Relaxed surfaces of IrOs (P-6m2)

Miller indices refer to the conventional cell with roughly a = 2.7 Å, c = 4.4 Å. A slab's termination, or an adsorbate's site, needn't be the most stable one. Unless it was free, the lattice is the bulk crystal's, which may come from another functional.

A (0001) slab (2 Ir and 2 Os atoms), relaxed in r2SCAN with the first 2 atoms held:
4
Lattice="2.7346 0 0 -1.3673 2.3682 0 0 0 20.9134" pbc="T T F"
Ir 0 0 6.004
Os 0 1.579 8.118
Ir 0 0 10.279
Os 0 1.579 12.404

A (0001) slab with N added as an adsorbate (14 Ir, 1 N and 14 Os atoms), relaxed in r2SCAN with the first 14 atoms held:
29
Lattice="-1.3673 7.1046 0 -6.8365 2.3682 0 0 0 20.9134" pbc="T T F"
Ir 0 0 6.004
Ir -4.102 2.368 6.004
Ir -1.367 2.368 6.004
Ir -5.469 4.736 6.004
Ir -2.735 4.736 6.004
Ir -6.836 7.105 6.004
Ir -4.102 7.105 6.004
Os -2.735 1.579 8.118
Os -6.836 3.947 8.118
Os -4.102 3.947 8.118
Os -1.367 3.947 8.118
Os -5.469 6.315 8.118
Os -2.735 6.315 8.118
Os -6.836 8.683 8.118
Ir -4.102 2.368 10.253
Ir -1.377 2.366 10.287
Ir -5.463 4.73 10.287
Ir -2.739 4.744 10.29
Ir -6.833 7.114 10.287
Ir -4.093 7.105 10.29
Ir -1.371 7.097 10.29
Os -6.906 3.996 12.399
Os -1.29 3.984 12.399
Os -5.476 6.23 12.399
Os -2.734 6.315 12.427
Os -2.661 1.523 12.456
Os -4.09 4.038 12.456
Os -6.921 8.648 12.456
N -4.102 2.369 13.46

A (0001) slab with N added as an adsorbate (14 Ir, 1 N and 14 Os atoms), relaxed in r2SCAN with the first 14 atoms held:
29
Lattice="-1.3673 7.1046 0 -6.8365 2.3682 0 0 0 20.9134" pbc="T T F"
Ir 0 0 6.004
Ir -4.102 2.368 6.004
Ir -1.367 2.368 6.004
Ir -5.469 4.736 6.004
Ir -2.735 4.736 6.004
Ir -6.836 7.105 6.004
Ir -4.102 7.105 6.004
Os -2.735 1.579 8.118
Os -6.836 3.947 8.118
Os -4.102 3.947 8.118
Os -1.367 3.947 8.118
Os -5.469 6.315 8.118
Os -2.735 6.315 8.118
Os -6.836 8.683 8.118
Ir -4.091 2.364 10.277
Ir -1.362 2.351 10.286
Ir -5.478 4.73 10.277
Ir -2.736 4.748 10.277
Ir -6.836 7.105 10.283
Ir -4.09 7.118 10.286
Ir -1.385 7.108 10.286
Os -4.102 3.947 12.384
Os -1.362 4.039 12.398
Os -5.552 6.274 12.398
Os -6.759 8.632 12.398
Os -2.843 1.669 12.516
Os -6.704 3.996 12.516
Os -2.759 6.176 12.516
N -1.367 0.789 13.404

A (0001) slab with O added as an adsorbate (14 Ir, 1 O and 14 Os atoms), relaxed in r2SCAN with the first 14 atoms held:
29
Lattice="-1.3673 7.1046 0 -6.8365 2.3682 0 0 0 20.9134" pbc="T T F"
Ir 0 0 6.004
Ir -4.102 2.368 6.004
Ir -1.367 2.368 6.004
Ir -5.469 4.736 6.004
Ir -2.735 4.736 6.004
Ir -6.836 7.105 6.004
Ir -4.102 7.105 6.004
Os -2.735 1.579 8.118
Os -6.836 3.947 8.118
Os -4.102 3.947 8.118
Os -1.367 3.947 8.118
Os -5.469 6.315 8.118
Os -2.735 6.315 8.118
Os -6.836 8.683 8.118
Ir -4.102 2.368 10.269
Ir -1.38 2.362 10.281
Ir -5.458 4.728 10.281
Ir -2.746 4.739 10.288
Ir -6.835 7.119 10.281
Ir -4.094 7.113 10.288
Ir -8.201 9.462 10.288
Os -6.906 3.994 12.397
Os -1.292 3.984 12.397
Os -5.475 6.232 12.397
Os -2.735 6.316 12.424
Os -2.656 1.516 12.457
Os -4.087 4.047 12.457
Os -6.931 8.646 12.457
O -4.102 2.368 13.59

A (0001) slab with O added as an adsorbate (14 Ir, 1 O and 14 Os atoms), relaxed in r2SCAN with the first 14 atoms held:
29
Lattice="-1.3673 7.1046 0 -6.8365 2.3682 0 0 0 20.9134" pbc="T T F"
Ir 0 0 6.004
Ir -4.102 2.368 6.004
Ir -1.367 2.368 6.004
Ir -5.469 4.736 6.004
Ir -2.735 4.736 6.004
Ir -6.836 7.105 6.004
Ir -4.102 7.105 6.004
Os -2.735 1.579 8.118
Os -6.836 3.947 8.118
Os -4.102 3.947 8.118
Os -1.367 3.947 8.118
Os -5.469 6.315 8.118
Os -2.735 6.315 8.118
Os -6.836 8.683 8.118
Ir -0.018 0.008 10.29
Ir -1.366 2.349 10.29
Ir -4.087 2.359 10.28
Ir -5.484 4.728 10.28
Ir -2.734 4.754 10.28
Ir -6.836 7.105 10.288
Ir -4.086 7.116 10.29
Os -4.102 3.947 12.386
Os -1.355 4.038 12.402
Os -5.554 6.28 12.402
Os -6.764 8.628 12.402
Os -2.851 1.679 12.502
Os -6.692 3.997 12.502
Os -2.763 6.165 12.502
O -1.367 0.789 13.542
